Relaxed structures from a DFT study of an adlayer of NH on Co/Si-terminated CoSi(100)

They can include metastable forms and reference structures, such as a clean host or a free molecule. Learned potentials proposed many of the starting structures, and made any amorphous part.

A slab (Co48HNSi48), relaxed in rev-vdW-DF2 with the first 48 atoms held:
98
Lattice="12.4992 0 0 -3.1248 9.3744 0 0 0 25" pbc="T T F"
Co 0 2.219 6
Co 6.25 2.219 6
Co 3.125 5.344 6
Co 9.374 5.344 6
Co 0 8.469 6
Co 6.25 8.469 6
Si 0.983 0 6.055
Si 7.232 0 6.055
Si 4.107 3.125 6.055
Si 10.357 3.125 6.055
Si 0.983 6.25 6.055
Si 7.232 6.25 6.055
Si 4.687 0.58 6.874
Si 10.937 0.58 6.874
Co 2.468 1.562 6.929
Co 8.718 1.562 6.929
Si 1.562 3.704 6.874
Si 7.812 3.704 6.874
Co -0.657 4.687 6.929
Co 5.593 4.687 6.929
Si -1.562 6.829 6.874
Si 4.687 6.829 6.874
Co 2.468 7.812 6.929
Co 8.718 7.812 6.929
Co 4.687 2.468 8.21
Co 10.937 2.468 8.21
Co 1.562 5.593 8.21
Co 7.812 5.593 8.21
Co -1.562 8.718 8.21
Co 4.687 8.718 8.21
Si 0.58 1.562 8.264
Si 6.829 1.562 8.264
Si 3.704 4.687 8.264
Si 9.954 4.687 8.264
Si 0.58 7.812 8.264
Si 6.829 7.812 8.264
Co 5.344 0 9.139
Co 11.594 0 9.139
Si 3.125 0.983 9.084
Si 9.374 0.983 9.084
Co 2.219 3.125 9.139
Co 8.469 3.125 9.139
Si 0 4.107 9.084
Si 6.25 4.107 9.084
Co -0.906 6.25 9.139
Co 5.344 6.25 9.139
Si 3.125 7.232 9.084
Si 9.374 7.232 9.084
Co 0.009 2.215 10.424
Co 6.269 2.214 10.429
Co 3.128 5.336 10.416
Co 9.386 5.343 10.422
Co 0.013 8.471 10.418
Si 7.237 0.011 10.486
Si 4.11 3.12 10.486
Si 10.361 3.127 10.485
Si 7.24 6.24 10.477
Si 0.981 6.251 10.487
Co 6.274 8.473 10.464
Si -2.139 9.373 10.486
Si 4.701 0.57 11.303
Si 10.958 0.578 11.343
Co 2.49 1.538 11.302
Co 8.745 1.547 11.339
Si 1.564 3.696 11.297
Si 7.81 3.711 11.3
Co -0.643 4.666 11.302
Co 5.612 4.659 11.287
Si -1.554 6.822 11.297
Si 4.675 6.799 11.297
Co 2.47 7.782 11.302
Co 8.732 7.789 11.32
Co 4.734 2.494 12.605
Co 11.015 2.534 12.615
Co 1.603 5.615 12.6
Co 7.856 5.639 12.625
Co -1.496 8.735 12.592
Co 4.689 8.707 12.559
Si 0.633 1.554 12.81
Si 3.718 4.664 12.809
Si 9.989 4.706 12.839
Si 6.836 7.725 12.788
Si 0.625 7.803 12.846
Si 6.863 1.566 12.857
Co 2.215 3.072 13.401
Co 8.418 3.179 13.445
Co -0.892 6.207 13.397
Co 5.288 6.162 13.405
Co 2.223 9.333 13.406
Co 8.592 9.335 13.447
Si 3.232 0.947 13.465
Si 9.457 1.242 13.535
Si 0.107 4.086 13.476
Si 6.309 4.091 13.473
Si 3.2 7.196 13.494
Si 9.508 7.193 13.49
N 6.754 9.007 14.155
H 6.555 8.682 15.108

A slab (Co48HNSi48), relaxed in rev-vdW-DF2 with the first 48 atoms held:
98
Lattice="12.4992 0 0 -3.1248 9.3744 0 0 0 25" pbc="T T F"
Co 0 2.219 6
Co 6.25 2.219 6
Co 3.125 5.344 6
Co 9.374 5.344 6
Co 0 8.469 6
Co 6.25 8.469 6
Si 0.983 0 6.055
Si 7.232 0 6.055
Si 4.107 3.125 6.055
Si 10.357 3.125 6.055
Si 0.983 6.25 6.055
Si 7.232 6.25 6.055
Si 4.687 0.58 6.874
Si 10.937 0.58 6.874
Co 2.468 1.562 6.929
Co 8.718 1.562 6.929
Si 1.562 3.704 6.874
Si 7.812 3.704 6.874
Co -0.657 4.687 6.929
Co 5.593 4.687 6.929
Si -1.562 6.829 6.874
Si 4.687 6.829 6.874
Co 2.468 7.812 6.929
Co 8.718 7.812 6.929
Co 4.687 2.468 8.21
Co 10.937 2.468 8.21
Co 1.562 5.593 8.21
Co 7.812 5.593 8.21
Co -1.562 8.718 8.21
Co 4.687 8.718 8.21
Si 0.58 1.562 8.264
Si 6.829 1.562 8.264
Si 3.704 4.687 8.264
Si 9.954 4.687 8.264
Si 0.58 7.812 8.264
Si 6.829 7.812 8.264
Co 5.344 0 9.139
Co 11.594 0 9.139
Si 3.125 0.983 9.084
Si 9.374 0.983 9.084
Co 2.219 3.125 9.139
Co 8.469 3.125 9.139
Si 0 4.107 9.084
Si 6.25 4.107 9.084
Co -0.906 6.25 9.139
Co 5.344 6.25 9.139
Si 3.125 7.232 9.084
Si 9.374 7.232 9.084
Co 0.023 2.24 10.418
Co 6.262 2.218 10.424
Co 3.136 5.341 10.422
Co 9.392 5.357 10.402
Co 0.009 8.469 10.42
Co 6.257 8.456 10.424
Si 0.983 0.007 10.476
Si 4.112 3.129 10.493
Si 10.358 3.152 10.497
Si 0.971 6.242 10.505
Si 7.242 6.237 10.519
Si 4.106 9.367 10.492
Si 4.695 0.575 11.297
Si 10.931 0.567 11.283
Co 2.481 1.545 11.301
Co 8.723 1.533 11.301
Si 1.579 3.709 11.294
Si 7.835 3.705 11.297
Co 5.626 4.66 11.312
Si -1.581 6.826 11.324
Si 4.697 6.813 11.302
Co 2.485 7.779 11.309
Co 8.725 7.795 11.312
Co -0.682 4.691 11.405
Co 10.98 2.446 12.562
Co 4.729 2.492 12.61
Co 1.597 5.609 12.62
Co 4.736 8.726 12.613
Co -1.52 8.778 12.585
Co 7.938 5.593 12.666
Si 6.851 1.532 12.834
Si 0.609 1.563 12.838
Si 3.734 4.675 12.835
Si 0.608 7.832 12.785
Si 6.873 7.787 12.853
Si 10.056 4.613 13.114
Co 8.452 3.048 13.383
Co 2.222 3.082 13.413
Co 5.353 6.19 13.403
Co 2.21 9.316 13.407
Co 8.447 9.357 13.402
Si 9.457 0.942 13.459
Si 3.219 0.954 13.463
Si 0.144 4.033 13.529
Si 6.361 4.07 13.468
Co -0.945 6.406 13.508
Si 3.227 7.183 13.467
Si 9.435 7.285 13.498
N -1.191 4.737 14.502
H -1.368 4.751 15.511

A slab (Co48HNSi48), relaxed in rev-vdW-DF2 with the first 48 atoms held:
98
Lattice="12.4992 0 0 -3.1248 9.3744 0 0 0 25" pbc="T T F"
Co 0 2.219 6
Co 6.25 2.219 6
Co 3.125 5.344 6
Co 9.374 5.344 6
Co 0 8.469 6
Co 6.25 8.469 6
Si 0.983 0 6.055
Si 7.232 0 6.055
Si 4.107 3.125 6.055
Si 10.357 3.125 6.055
Si 0.983 6.25 6.055
Si 7.232 6.25 6.055
Si 4.687 0.58 6.874
Si 10.937 0.58 6.874
Co 2.468 1.562 6.929
Co 8.718 1.562 6.929
Si 1.562 3.704 6.874
Si 7.812 3.704 6.874
Co -0.657 4.687 6.929
Co 5.593 4.687 6.929
Si -1.562 6.829 6.874
Si 4.687 6.829 6.874
Co 2.468 7.812 6.929
Co 8.718 7.812 6.929
Co 4.687 2.468 8.21
Co 10.937 2.468 8.21
Co 1.562 5.593 8.21
Co 7.812 5.593 8.21
Co -1.562 8.718 8.21
Co 4.687 8.718 8.21
Si 0.58 1.562 8.264
Si 6.829 1.562 8.264
Si 3.704 4.687 8.264
Si 9.954 4.687 8.264
Si 0.58 7.812 8.264
Si 6.829 7.812 8.264
Co 5.344 0 9.139
Co 11.594 0 9.139
Si 3.125 0.983 9.084
Si 9.374 0.983 9.084
Co 2.219 3.125 9.139
Co 8.469 3.125 9.139
Si 0 4.107 9.084
Si 6.25 4.107 9.084
Co -0.906 6.25 9.139
Co 5.344 6.25 9.139
Si 3.125 7.232 9.084
Si 9.374 7.232 9.084
Co 0.018 2.225 10.43
Co 6.271 2.22 10.425
Co 3.106 5.336 10.446
Co 9.388 5.334 10.427
Co 0.014 8.46 10.418
Co 6.255 8.468 10.421
Si 0.983 0.002 10.466
Si 7.234 0.003 10.494
Si 4.11 3.127 10.49
Si 10.361 3.127 10.496
Si 0.972 6.231 10.53
Si 7.229 6.249 10.489
Si 4.709 0.582 11.285
Si 10.937 0.572 11.304
Co 2.498 1.526 11.281
Co 8.743 1.546 11.312
Si 1.574 3.719 11.307
Si 7.822 3.701 11.304
Co 5.607 4.665 11.305
Si -1.581 6.827 11.281
Si 4.684 6.823 11.299
Co 2.48 7.773 11.324
Co 8.719 7.794 11.292
Co -0.639 4.666 11.381
Co 4.759 2.494 12.601
Co 10.977 2.482 12.626
Co 7.864 5.63 12.61
Co -1.526 8.743 12.577
Co 4.731 8.743 12.61
Si 0.642 1.471 12.809
Si 6.882 1.559 12.846
Si 3.744 4.673 12.832
Si 9.98 4.71 12.821
Co 1.534 5.624 12.785
Si 6.854 7.805 12.843
Si 0.602 7.908 12.764
Co 2.274 3.03 13.351
Co 8.471 3.095 13.41
Co 5.33 6.206 13.399
Co 2.23 9.341 13.398
Co 8.443 9.33 13.421
Si 3.248 0.948 13.466
Si 9.452 0.953 13.484
Si 0.127 3.76 13.478
Si 6.355 4.087 13.475
Co -0.93 6.393 13.452
Si 3.228 7.211 13.494
Si 9.432 7.237 13.479
N 0.236 5.247 14.363
H 0.64 5.396 15.29

A slab (Co48HNSi48), relaxed in rev-vdW-DF2 with the first 48 atoms held:
98
Lattice="12.4992 0 0 -3.1248 9.3744 0 0 0 25" pbc="T T F"
Co 0 2.219 6
Co 6.25 2.219 6
Co 3.125 5.344 6
Co 9.374 5.344 6
Co 0 8.469 6
Co 6.25 8.469 6
Si 0.983 0 6.055
Si 7.232 0 6.055
Si 4.107 3.125 6.055
Si 10.357 3.125 6.055
Si 0.983 6.25 6.055
Si 7.232 6.25 6.055
Si 4.687 0.58 6.874
Si 10.937 0.58 6.874
Co 2.468 1.562 6.929
Co 8.718 1.562 6.929
Si 1.562 3.704 6.874
Si 7.812 3.704 6.874
Co -0.657 4.687 6.929
Co 5.593 4.687 6.929
Si -1.562 6.829 6.874
Si 4.687 6.829 6.874
Co 2.468 7.812 6.929
Co 8.718 7.812 6.929
Co 4.687 2.468 8.21
Co 10.937 2.468 8.21
Co 1.562 5.593 8.21
Co 7.812 5.593 8.21
Co -1.562 8.718 8.21
Co 4.687 8.718 8.21
Si 0.58 1.562 8.264
Si 6.829 1.562 8.264
Si 3.704 4.687 8.264
Si 9.954 4.687 8.264
Si 0.58 7.812 8.264
Si 6.829 7.812 8.264
Co 5.344 0 9.139
Co 11.594 0 9.139
Si 3.125 0.983 9.084
Si 9.374 0.983 9.084
Co 2.219 3.125 9.139
Co 8.469 3.125 9.139
Si 0 4.107 9.084
Si 6.25 4.107 9.084
Co -0.906 6.25 9.139
Co 5.344 6.25 9.139
Si 3.125 7.232 9.084
Si 9.374 7.232 9.084
Co -0.002 2.212 10.435
Co 6.264 2.217 10.431
Co 3.133 5.347 10.423
Co 9.385 5.334 10.425
Co 0.018 8.461 10.421
Co 6.259 8.477 10.419
Si 7.235 0.009 10.506
Si 4.108 3.134 10.482
Si 10.351 3.1 10.534
Si 0.981 6.25 10.496
Si 7.231 6.26 10.487
Si -2.14 9.37 10.483
Si 4.686 0.571 11.303
Si 10.937 0.559 11.319
Co 2.494 1.538 11.289
Co 8.744 1.552 11.348
Si 1.567 3.699 11.3
Si 7.8 3.727 11.279
Co -0.646 4.632 11.336
Co 5.597 4.685 11.295
Si -1.551 6.807 11.299
Si 4.689 6.837 11.301
Co 2.494 7.796 11.312
Co 8.739 7.787 11.299
Co 4.702 2.511 12.599
Co 1.603 5.616 12.608
Co 7.853 5.646 12.61
Co -1.499 8.73 12.587
Co 10.968 2.405 12.741
Co 4.737 8.758 12.65
Si 0.677 1.542 12.786
Si 6.788 1.608 12.824
Si 3.733 4.694 12.845
Si 9.977 4.682 12.838
Si 0.617 7.798 12.847
Si 6.877 7.819 12.825
Co 2.217 3.081 13.407
Co 8.373 3.174 13.383
Co -0.902 6.189 13.398
Co 5.321 6.237 13.41
Co 2.199 9.337 13.411
Co 8.582 9.302 13.425
Si 3.216 0.955 13.478
Si 0.105 4.06 13.497
Si 6.292 4.13 13.468
Si 3.205 7.208 13.477
Si 9.487 7.187 13.475
Si 9.096 1.038 13.599
N 10.644 1.1 14.399
H 10.847 1.546 15.295

A slab (Co48HNSi48), relaxed in rev-vdW-DF2 with the first 48 atoms held:
98
Lattice="12.4992 0 0 -3.1248 9.3744 0 0 0 25" pbc="T T F"
Co 0 2.219 6
Co 6.25 2.219 6
Co 3.125 5.344 6
Co 9.374 5.344 6
Co 0 8.469 6
Co 6.25 8.469 6
Si 0.983 0 6.055
Si 7.232 0 6.055
Si 4.107 3.125 6.055
Si 10.357 3.125 6.055
Si 0.983 6.25 6.055
Si 7.232 6.25 6.055
Si 4.687 0.58 6.874
Si 10.937 0.58 6.874
Co 2.468 1.562 6.929
Co 8.718 1.562 6.929
Si 1.562 3.704 6.874
Si 7.812 3.704 6.874
Co -0.657 4.687 6.929
Co 5.593 4.687 6.929
Si -1.562 6.829 6.874
Si 4.687 6.829 6.874
Co 2.468 7.812 6.929
Co 8.718 7.812 6.929
Co 4.687 2.468 8.21
Co 10.937 2.468 8.21
Co 1.562 5.593 8.21
Co 7.812 5.593 8.21
Co -1.562 8.718 8.21
Co 4.687 8.718 8.21
Si 0.58 1.562 8.264
Si 6.829 1.562 8.264
Si 3.704 4.687 8.264
Si 9.954 4.687 8.264
Si 0.58 7.812 8.264
Si 6.829 7.812 8.264
Co 5.344 0 9.139
Co 11.594 0 9.139
Si 3.125 0.983 9.084
Si 9.374 0.983 9.084
Co 2.219 3.125 9.139
Co 8.469 3.125 9.139
Si 0 4.107 9.084
Si 6.25 4.107 9.084
Co -0.906 6.25 9.139
Co 5.344 6.25 9.139
Si 3.125 7.232 9.084
Si 9.374 7.232 9.084
Co 0.019 2.221 10.428
Co 6.268 2.213 10.414
Co 3.135 5.34 10.419
Co 9.382 5.34 10.426
Co 0.021 8.482 10.426
Co 6.26 8.464 10.422
Si 0.992 0.01 10.495
Si 4.103 3.114 10.499
Si 10.359 3.127 10.496
Si 7.231 6.246 10.496
Si 0.982 6.252 10.483
Si 4.109 9.373 10.493
Si 4.708 0.576 11.297
Si 10.939 0.568 11.296
Co 8.739 1.534 11.309
Si 1.561 3.706 11.317
Si 7.817 3.692 11.302
Co -0.649 4.678 11.311
Co 5.606 4.652 11.307
Si -1.564 6.829 11.298
Si 4.697 6.816 11.299
Co 2.485 7.782 11.305
Co 8.729 7.786 11.305
Co 2.483 1.561 11.38
Co 4.729 2.475 12.606
Co 10.998 2.495 12.614
Co 1.601 5.62 12.597
Co 7.856 5.61 12.616
Co -1.505 8.733 12.597
Co 4.736 8.733 12.607
Si 6.86 1.547 12.842
Si 0.607 1.554 12.804
Si 3.714 4.67 12.802
Si 9.985 4.676 12.847
Si 0.614 7.8 12.839
Si 6.861 7.79 12.855
Co 8.47 3.07 13.401
Co -0.927 6.226 13.416
Co 5.331 6.181 13.404
Co 2.242 9.314 13.395
Co 8.463 9.331 13.391
Si 9.48 0.946 13.468
Si 0.049 4.13 13.5
Si 6.345 4.053 13.465
Si 3.224 7.181 13.458
Si 9.463 7.213 13.468
Si 3.273 0.876 13.573
Co 2.135 3.178 13.56
N 2.391 1.775 14.758
H 1.757 1.442 15.489

A slab (Co48H4N4Si48), relaxed in rev-vdW-DF2 with the first 48 atoms held:
104
Lattice="12.4992 0 0 -3.1248 9.3744 0 0 0 25" pbc="T T F"
Co 0 2.219 6
Co 6.25 2.219 6
Co 3.125 5.344 6
Co 9.374 5.344 6
Co 0 8.469 6
Co 6.25 8.469 6
Si 0.983 0 6.055
Si 7.232 0 6.055
Si 4.107 3.125 6.055
Si 10.357 3.125 6.055
Si 0.983 6.25 6.055
Si 7.232 6.25 6.055
Si 4.687 0.58 6.874
Si 10.937 0.58 6.874
Co 2.468 1.562 6.929
Co 8.718 1.562 6.929
Si 1.562 3.704 6.874
Si 7.812 3.704 6.874
Co -0.657 4.687 6.929
Co 5.593 4.687 6.929
Si -1.562 6.829 6.874
Si 4.687 6.829 6.874
Co 2.468 7.812 6.929
Co 8.718 7.812 6.929
Co 4.687 2.468 8.21
Co 10.937 2.468 8.21
Co 1.562 5.593 8.21
Co 7.812 5.593 8.21
Co -1.562 8.718 8.21
Co 4.687 8.718 8.21
Si 0.58 1.562 8.264
Si 6.829 1.562 8.264
Si 3.704 4.687 8.264
Si 9.954 4.687 8.264
Si 0.58 7.812 8.264
Si 6.829 7.812 8.264
Co 5.344 0 9.139
Co 11.594 0 9.139
Si 3.125 0.983 9.084
Si 9.374 0.983 9.084
Co 2.219 3.125 9.139
Co 8.469 3.125 9.139
Si 0 4.107 9.084
Si 6.25 4.107 9.084
Co -0.906 6.25 9.139
Co 5.344 6.25 9.139
Si 3.125 7.232 9.084
Si 9.374 7.232 9.084
Co 0.009 2.209 10.424
Co 6.248 2.236 10.422
Co 3.145 5.346 10.401
Co 9.39 5.375 10.404
Co -0.017 8.458 10.427
Co 6.272 8.475 10.417
Si 7.242 0.007 10.466
Si 4.096 3.127 10.536
Si 10.362 3.151 10.456
Si 0.994 6.248 10.502
Si 7.227 6.277 10.51
Si -2.168 9.339 10.563
Si 4.673 0.555 11.28
Si 10.912 0.607 11.309
Co 8.721 1.577 11.259
Si 1.57 3.721 11.262
Si 7.812 3.724 11.268
Co -0.626 4.68 11.277
Si -1.572 6.82 11.325
Si 4.676 6.818 11.315
Co 2.505 7.801 11.285
Co 2.463 1.502 11.36
Co 5.563 4.674 11.419
Co 8.7 7.823 11.467
Co 10.932 2.577 12.566
Co 1.692 5.615 12.637
Co 7.835 5.582 12.598
Co 4.737 8.78 12.59
Co 4.71 2.351 12.658
Si 0.517 1.623 12.788
Si 6.919 1.596 12.773
Si 9.997 4.728 12.799
Si 0.711 7.81 12.772
Co -1.509 8.652 12.808
Si 6.78 7.872 12.921
Si 3.786 4.607 13.062
Co 2.12 3.119 13.349
Co 8.435 3.162 13.419
Co -0.768 6.195 13.407
Co 2.309 9.35 13.41
Co 11.438 0.223 13.509
Si 9.358 1.104 13.473
Si 6.362 4.049 13.55
Si 0.074 4.099 13.463
Co 5.247 6.373 13.504
Si 3.178 7.277 13.511
Si 2.872 0.994 13.583
Si 9.082 7.143 13.689
N 4.4 1.166 14.398
N -1.858 7.372 14.379
N 4.993 4.719 14.505
N 7.792 8.026 14.506
H 4.608 1.625 15.286
H -1.648 7.74 15.308
H 4.788 4.769 15.507
H 7.409 8.07 15.453

A slab (Co48H4N4Si48), relaxed in rev-vdW-DF2 with the first 48 atoms held:
104
Lattice="12.4992 0 0 -3.1248 9.3744 0 0 0 25" pbc="T T F"
Co 0 2.219 6
Co 6.25 2.219 6
Co 3.125 5.344 6
Co 9.374 5.344 6
Co 0 8.469 6
Co 6.25 8.469 6
Si 0.983 0 6.055
Si 7.232 0 6.055
Si 4.107 3.125 6.055
Si 10.357 3.125 6.055
Si 0.983 6.25 6.055
Si 7.232 6.25 6.055
Si 4.687 0.58 6.874
Si 10.937 0.58 6.874
Co 2.468 1.562 6.929
Co 8.718 1.562 6.929
Si 1.562 3.704 6.874
Si 7.812 3.704 6.874
Co -0.657 4.687 6.929
Co 5.593 4.687 6.929
Si -1.562 6.829 6.874
Si 4.687 6.829 6.874
Co 2.468 7.812 6.929
Co 8.718 7.812 6.929
Co 4.687 2.468 8.21
Co 10.937 2.468 8.21
Co 1.562 5.593 8.21
Co 7.812 5.593 8.21
Co -1.562 8.718 8.21
Co 4.687 8.718 8.21
Si 0.58 1.562 8.264
Si 6.829 1.562 8.264
Si 3.704 4.687 8.264
Si 9.954 4.687 8.264
Si 0.58 7.812 8.264
Si 6.829 7.812 8.264
Co 5.344 0 9.139
Co 11.594 0 9.139
Si 3.125 0.983 9.084
Si 9.374 0.983 9.084
Co 2.219 3.125 9.139
Co 8.469 3.125 9.139
Si 0 4.107 9.084
Si 6.25 4.107 9.084
Co -0.906 6.25 9.139
Co 5.344 6.25 9.139
Si 3.125 7.232 9.084
Si 9.374 7.232 9.084
Co 0.001 2.217 10.414
Co 6.256 2.208 10.396
Co 3.135 5.36 10.403
Co 9.401 5.357 10.399
Co 0.023 8.48 10.419
Co 6.259 8.501 10.415
Si 0.986 0.004 10.506
Si 4.113 3.118 10.483
Si 10.344 3.123 10.488
Si 0.992 6.284 10.502
Si 7.238 6.278 10.459
Si 4.096 9.358 10.574
Si 4.681 0.597 11.312
Si 10.933 0.591 11.31
Co 2.477 1.568 11.293
Si 1.559 3.713 11.271
Si 7.783 3.676 11.288
Co -0.638 4.671 11.291
Co 5.589 4.667 11.277
Si -1.543 6.837 11.28
Si 4.68 6.812 11.3
Co 8.664 1.537 11.432
Co 8.728 7.82 11.359
Co 2.454 7.825 11.456
Co 7.858 5.583 12.498
Co 4.777 2.517 12.621
Co 10.957 2.511 12.593
Co 1.597 5.586 12.607
Co -1.526 8.74 12.641
Co 4.828 8.582 12.719
Si 0.602 1.601 12.794
Si 3.756 4.684 12.804
Si 9.969 4.695 12.761
Si 7.003 7.765 12.93
Si 0.516 7.791 12.98
Si 6.901 1.523 13.063
Co 2.179 3.142 13.397
Co -0.958 6.163 13.408
Co 5.442 6.186 13.402
Co 11.565 0.136 13.51
Co 5.174 0.188 13.508
Si 3.101 1.078 13.485
Co 8.411 3.277 13.483
Si 0.059 4.071 13.458
Si 6.303 4.126 13.47
Si 9.518 7.16 13.512
Si 9.479 0.992 13.573
Si 2.897 7.163 13.646
N 4.424 7.423 14.383
N 8.138 7.809 14.443
N 8.088 1.642 14.514
N 1.589 7.996 14.502
H 4.61 7.785 15.319
H 7.871 7.73 15.427
H 7.88 1.72 15.513
H 1.253 8.036 15.469

A slab (Co48H4N4Si48), relaxed in rev-vdW-DF2 with the first 48 atoms held:
104
Lattice="12.4992 0 0 -3.1248 9.3744 0 0 0 25" pbc="T T F"
Co 0 2.219 6
Co 6.25 2.219 6
Co 3.125 5.344 6
Co 9.374 5.344 6
Co 0 8.469 6
Co 6.25 8.469 6
Si 0.983 0 6.055
Si 7.232 0 6.055
Si 4.107 3.125 6.055
Si 10.357 3.125 6.055
Si 0.983 6.25 6.055
Si 7.232 6.25 6.055
Si 4.687 0.58 6.874
Si 10.937 0.58 6.874
Co 2.468 1.562 6.929
Co 8.718 1.562 6.929
Si 1.562 3.704 6.874
Si 7.812 3.704 6.874
Co -0.657 4.687 6.929
Co 5.593 4.687 6.929
Si -1.562 6.829 6.874
Si 4.687 6.829 6.874
Co 2.468 7.812 6.929
Co 8.718 7.812 6.929
Co 4.687 2.468 8.21
Co 10.937 2.468 8.21
Co 1.562 5.593 8.21
Co 7.812 5.593 8.21
Co -1.562 8.718 8.21
Co 4.687 8.718 8.21
Si 0.58 1.562 8.264
Si 6.829 1.562 8.264
Si 3.704 4.687 8.264
Si 9.954 4.687 8.264
Si 0.58 7.812 8.264
Si 6.829 7.812 8.264
Co 5.344 0 9.139
Co 11.594 0 9.139
Si 3.125 0.983 9.084
Si 9.374 0.983 9.084
Co 2.219 3.125 9.139
Co 8.469 3.125 9.139
Si 0 4.107 9.084
Si 6.25 4.107 9.084
Co -0.906 6.25 9.139
Co 5.344 6.25 9.139
Si 3.125 7.232 9.084
Si 9.374 7.232 9.084
Co 0.016 2.236 10.415
Co 6.25 2.231 10.422
Co 3.139 5.346 10.399
Co 9.388 5.361 10.405
Co 0.014 8.482 10.397
Co 6.271 8.478 10.395
Si 0.976 0.023 10.505
Si 7.244 -0.001 10.49
Si 10.366 3.145 10.48
Si 0.994 6.255 10.488
Si 7.221 6.268 10.504
Si 4.085 3.111 10.555
Si 4.667 0.548 11.298
Si 10.918 0.592 11.311
Co 8.746 1.561 11.28
Si 1.552 3.737 11.305
Si 7.815 3.706 11.271
Co -0.653 4.707 11.288
Si -1.561 6.841 11.269
Si 4.687 6.819 11.304
Co 2.5 7.793 11.286
Co 2.421 1.568 11.44
Co 5.543 4.657 11.411
Co 8.695 7.822 11.384
Co 10.977 2.544 12.606
Co 7.829 5.552 12.563
Co 1.663 5.663 12.621
Co -1.526 8.698 12.593
Co 4.812 8.742 12.605
Co 4.747 2.331 12.669
Si 6.953 1.56 12.783
Si 0.641 7.833 12.812
Si 0.521 1.6 12.908
Si 9.976 4.726 12.854
Si 3.777 4.622 13.026
Si 6.911 7.769 12.973
Co 8.456 3.13 13.417
Co -0.931 6.287 13.413
Co 2.355 9.329 13.395
Co 11.475 0.128 13.503
Si 9.41 1.059 13.508
Co 2.041 3.317 13.501
Si 6.365 4.012 13.534
Si -0.013 4.232 13.484
Co 5.281 6.351 13.477
Si 9.486 7.184 13.515
Si 3.204 7.261 13.489
Si 2.865 0.904 13.653
N 4.412 1.157 14.357
N 1.549 1.743 14.485
N 4.985 4.694 14.473
N 8.096 7.82 14.454
H 4.632 1.554 15.271
H 1.181 1.785 15.439
H 7.848 7.791 15.447
H 4.773 4.757 15.474

A slab (Co48H4N4Si48), relaxed in rev-vdW-DF2 with the first 48 atoms held:
104
Lattice="12.4992 0 0 -3.1248 9.3744 0 0 0 25" pbc="T T F"
Co 0 2.219 6
Co 6.25 2.219 6
Co 3.125 5.344 6
Co 9.374 5.344 6
Co 0 8.469 6
Co 6.25 8.469 6
Si 0.983 0 6.055
Si 7.232 0 6.055
Si 4.107 3.125 6.055
Si 10.357 3.125 6.055
Si 0.983 6.25 6.055
Si 7.232 6.25 6.055
Si 4.687 0.58 6.874
Si 10.937 0.58 6.874
Co 2.468 1.562 6.929
Co 8.718 1.562 6.929
Si 1.562 3.704 6.874
Si 7.812 3.704 6.874
Co -0.657 4.687 6.929
Co 5.593 4.687 6.929
Si -1.562 6.829 6.874
Si 4.687 6.829 6.874
Co 2.468 7.812 6.929
Co 8.718 7.812 6.929
Co 4.687 2.468 8.21
Co 10.937 2.468 8.21
Co 1.562 5.593 8.21
Co 7.812 5.593 8.21
Co -1.562 8.718 8.21
Co 4.687 8.718 8.21
Si 0.58 1.562 8.264
Si 6.829 1.562 8.264
Si 3.704 4.687 8.264
Si 9.954 4.687 8.264
Si 0.58 7.812 8.264
Si 6.829 7.812 8.264
Co 5.344 0 9.139
Co 11.594 0 9.139
Si 3.125 0.983 9.084
Si 9.374 0.983 9.084
Co 2.219 3.125 9.139
Co 8.469 3.125 9.139
Si 0 4.107 9.084
Si 6.25 4.107 9.084
Co -0.906 6.25 9.139
Co 5.344 6.25 9.139
Si 3.125 7.232 9.084
Si 9.374 7.232 9.084
Co 0.023 2.246 10.413
Co 6.265 2.206 10.448
Co 3.117 5.33 10.433
Co 9.387 5.348 10.409
Co 0.015 8.478 10.433
Co 6.265 8.467 10.399
Si 0.989 0.027 10.455
Si 4.117 3.128 10.5
Si 10.366 3.159 10.491
Si 0.957 6.224 10.545
Si 7.242 6.254 10.476
Si 4.118 9.35 10.452
Si 4.709 0.515 11.341
Si 10.936 0.594 11.274
Co 8.752 1.545 11.28
Co 2.501 1.556 11.315
Si 1.544 3.717 11.318
Si 7.81 3.703 11.315
Co 5.641 4.675 11.311
Si -1.602 6.846 11.306
Si 4.684 6.819 11.279
Co 2.465 7.74 11.318
Co 8.699 7.825 11.27
Co -0.69 4.704 11.439
Co -1.556 8.806 12.531
Co 4.731 2.41 12.6
Co 10.967 2.476 12.597
Co 7.9 5.669 12.619
Co 4.757 8.726 12.563
Si 6.889 1.43 12.682
Si 0.619 1.615 12.823
Si 3.834 4.706 12.804
Co 1.61 5.587 12.754
Si 6.878 7.863 12.826
Si 0.567 7.811 12.916
Si 9.89 4.66 12.974
Co 11.571 0.045 13.394
Co 8.42 3.04 13.422
Co 2.331 3.148 13.407
Co 5.328 6.313 13.429
Co 2.36 9.23 13.446
Si 9.453 0.952 13.474
Si 3.086 1.08 13.544
Co -1.088 6.446 13.489
Si 3.247 7.165 13.505
Si 9.367 7.362 13.479
Si 6.363 4.414 13.572
Si -0.233 4.064 13.65
N 6.395 2.695 14.007
N 1.288 4.347 14.39
N 0.718 9.081 14.394
N -1.561 4.864 14.5
H 6.217 2.352 14.955
H 1.499 4.738 15.309
H 0.535 8.761 15.35
H 10.596 4.893 15.464
